Relaxed structures: Fm-3m Ag(100) on P4/nmm CaHBr(001)

9 cells of Ag(100) on 5 of CaHBr(001), with [01-1] along [120]; the film is strained by −0.8% and −0.8% in the plane and +1.1% along its normal. The learned potential PET-MAD placed the film on the substrate, for up to three pairs of terminations. DFT then relaxed up to 6 Å on each side of the interface, with the rest of the substrate held and the rest of the film rigid, and the same atoms of each slab alone.

The interface (Ag54Br30Ca30H30), relaxed in r2SCAN+rVV10:
144
Lattice="3.8405 7.681 0 -7.681 3.8405 0 0 0 48" pbc="T T F"
Br -5.762 3.845 6.883
Br -1.922 3.845 6.883
Br 1.919 3.845 6.883
Br -1.922 7.685 6.883
Br 1.919 7.685 6.883
Ca -3.842 1.923 8.24
Ca -0.001 1.923 8.24
Ca -3.842 5.763 8.24
Ca -0.001 5.763 8.24
Ca -3.842 9.604 8.24
H -0.001 0.002 9.527
H -1.927 1.922 9.526
H -3.841 3.843 9.527
H -0.001 3.843 9.527
H -5.767 5.762 9.526
H -1.927 5.762 9.526
H 1.914 5.762 9.526
H -3.841 7.683 9.527
H -0.001 7.683 9.527
H -1.927 9.603 9.526
Ca -5.767 3.843 10.821
Ca -1.926 3.843 10.821
Ca 1.914 3.843 10.821
Ca -1.926 7.683 10.821
Ca 1.914 7.683 10.821
Br -3.841 1.92 12.121
Br 0 1.92 12.121
Br -3.84 5.761 12.121
Br 0 5.761 12.121
Br -3.841 9.601 12.121
Br -5.761 3.84 14.792
Br -1.92 3.841 14.792
Br 1.92 3.841 14.792
Br -1.92 7.681 14.792
Br 1.92 7.681 14.792
Ca -3.841 1.92 16.104
Ca 0 1.92 16.104
Ca -3.84 5.761 16.104
Ca 0 5.761 16.104
Ca -3.841 9.601 16.104
H 0 0 17.396
H -1.92 1.92 17.396
H -3.841 3.84 17.396
H 0 3.84 17.396
H -5.761 5.761 17.396
H -1.92 5.761 17.396
H 1.92 5.761 17.396
H -3.841 7.681 17.396
H 0 7.681 17.396
H -1.92 9.601 17.396
Ca -5.761 3.84 18.689
Ca -1.92 3.841 18.689
Ca 1.92 3.841 18.689
Ca -1.92 7.681 18.689
Ca 1.92 7.681 18.689
Br -3.841 1.92 20.001
Br 0 1.92 20.001
Br -3.84 5.761 20.001
Br 0 5.761 20.001
Br -3.841 9.601 20.001
Br -5.761 3.84 22.672
Br -1.92 3.841 22.672
Br 1.92 3.841 22.672
Br -1.92 7.681 22.672
Br 1.92 7.681 22.672
Ca -3.84 1.92 23.975
Ca -0.001 1.92 23.974
Ca -3.841 5.762 23.974
Ca 0 5.761 23.979
Ca -3.84 9.601 23.974
H -1.92 1.921 25.265
H -3.84 3.842 25.265
H 0 3.838 25.266
H -5.763 5.762 25.265
H -1.922 5.761 25.267
H 1.922 5.761 25.267
H -3.84 7.681 25.265
H 0 7.682 25.267
H 3.84 7.679 25.265
H -1.918 9.601 25.265
Ca -5.761 3.84 26.534
Ca -1.92 3.841 26.54
Ca 1.921 3.842 26.539
Ca -1.92 7.681 26.54
Ca 1.919 7.682 26.54
Br -3.836 1.927 27.863
Br -0.002 1.913 27.859
Br -3.848 5.766 27.861
Br 0 5.759 27.865
Br -3.834 9.6 27.861
Ag -0.542 1.364 30.87
Ag -3.098 2.655 30.873
Ag -5.662 3.925 30.899
Ag 0.747 3.932 30.888
Ag -1.817 5.203 30.886
Ag -4.386 6.488 30.871
Ag 2.014 6.497 30.888
Ag -0.547 7.766 30.886
Ag -3.098 9.046 30.872
Ag -1.18 3.287 32.886
Ag -3.739 4.565 32.895
Ag -6.299 5.849 32.893
Ag 0.099 5.851 32.904
Ag -2.465 7.129 32.884
Ag -5.02 8.407 32.887
Ag 1.382 8.412 32.886
Ag -1.183 9.687 32.895
Ag -3.743 10.971 32.894
Ag -0.539 1.369 34.948
Ag -3.098 2.646 34.95
Ag -4.38 6.49 34.949
Ag -3.102 9.047 34.949
Ag -5.66 3.927 34.957
Ag 0.74 3.928 34.952
Ag -1.822 5.208 34.952
Ag 2.021 6.491 34.953
Ag -0.542 7.77 34.952
Ag -1.18 3.288 37.033
Ag -3.74 4.569 37.033
Ag -6.301 5.849 37.033
Ag 0.1 5.849 37.033
Ag -2.46 7.129 37.033
Ag -5.02 8.409 37.033
Ag 1.38 8.409 37.033
Ag -1.18 9.689 37.033
Ag -3.74 10.969 37.033
Ag -0.542 1.367 39.105
Ag -3.102 2.647 39.105
Ag -5.663 3.927 39.105
Ag 0.738 3.927 39.105
Ag -1.822 5.207 39.105
Ag -4.383 6.488 39.105
Ag 2.018 6.488 39.105
Ag -0.542 7.768 39.105
Ag -3.102 9.048 39.105
Ag -1.182 3.289 41.138
Ag -3.743 4.569 41.138
Ag -6.303 5.849 41.138
Ag 0.098 5.849 41.138
Ag -2.463 7.129 41.138
Ag -5.023 8.409 41.138
Ag 1.378 8.409 41.138
Ag -1.183 9.69 41.138
Ag -3.743 10.97 41.138

The strained slab of Fm-3m Ag(100) alone (Ag54), relaxed in r2SCAN+rVV10:
54
Lattice="3.8405 7.681 0 -7.681 3.8405 0 0 0 24" pbc="T T F"
Ag -0.537 1.37 6.891
Ag -3.098 2.65 6.891
Ag -5.658 3.93 6.891
Ag 0.743 3.93 6.891
Ag -1.818 5.21 6.891
Ag -4.378 6.49 6.891
Ag 2.023 6.49 6.891
Ag -0.538 7.771 6.891
Ag -3.098 9.051 6.891
Ag -1.177 3.29 8.899
Ag -3.738 4.57 8.899
Ag -6.298 5.85 8.899
Ag 0.103 5.85 8.899
Ag -2.458 7.13 8.899
Ag -5.018 8.41 8.899
Ag 1.383 8.41 8.899
Ag -1.177 9.691 8.899
Ag -3.738 10.971 8.899
Ag -0.537 1.369 10.952
Ag -3.097 2.65 10.952
Ag -5.657 3.93 10.952
Ag 0.744 3.93 10.952
Ag -1.817 5.21 10.952
Ag -4.377 6.49 10.952
Ag 2.024 6.49 10.952
Ag -0.537 7.77 10.952
Ag -3.097 9.05 10.952
Ag -1.176 3.29 13.033
Ag -3.736 4.57 13.033
Ag -6.297 5.85 13.033
Ag 0.104 5.85 13.033
Ag -2.456 7.13 13.033
Ag -5.017 8.41 13.033
Ag 1.384 8.41 13.033
Ag -1.176 9.691 13.033
Ag -3.736 10.971 13.033
Ag -0.538 1.368 15.105
Ag -3.099 2.648 15.105
Ag -5.659 3.929 15.105
Ag 0.742 3.929 15.105
Ag -1.818 5.209 15.105
Ag -4.379 6.489 15.105
Ag 2.022 6.489 15.105
Ag -0.538 7.769 15.105
Ag -3.099 9.049 15.105
Ag -1.179 3.29 17.138
Ag -3.739 4.57 17.138
Ag -6.299 5.85 17.138
Ag 0.102 5.85 17.138
Ag -2.459 7.131 17.138
Ag -5.019 8.411 17.138
Ag 1.382 8.411 17.138
Ag -1.179 9.691 17.138
Ag -3.739 10.971 17.138
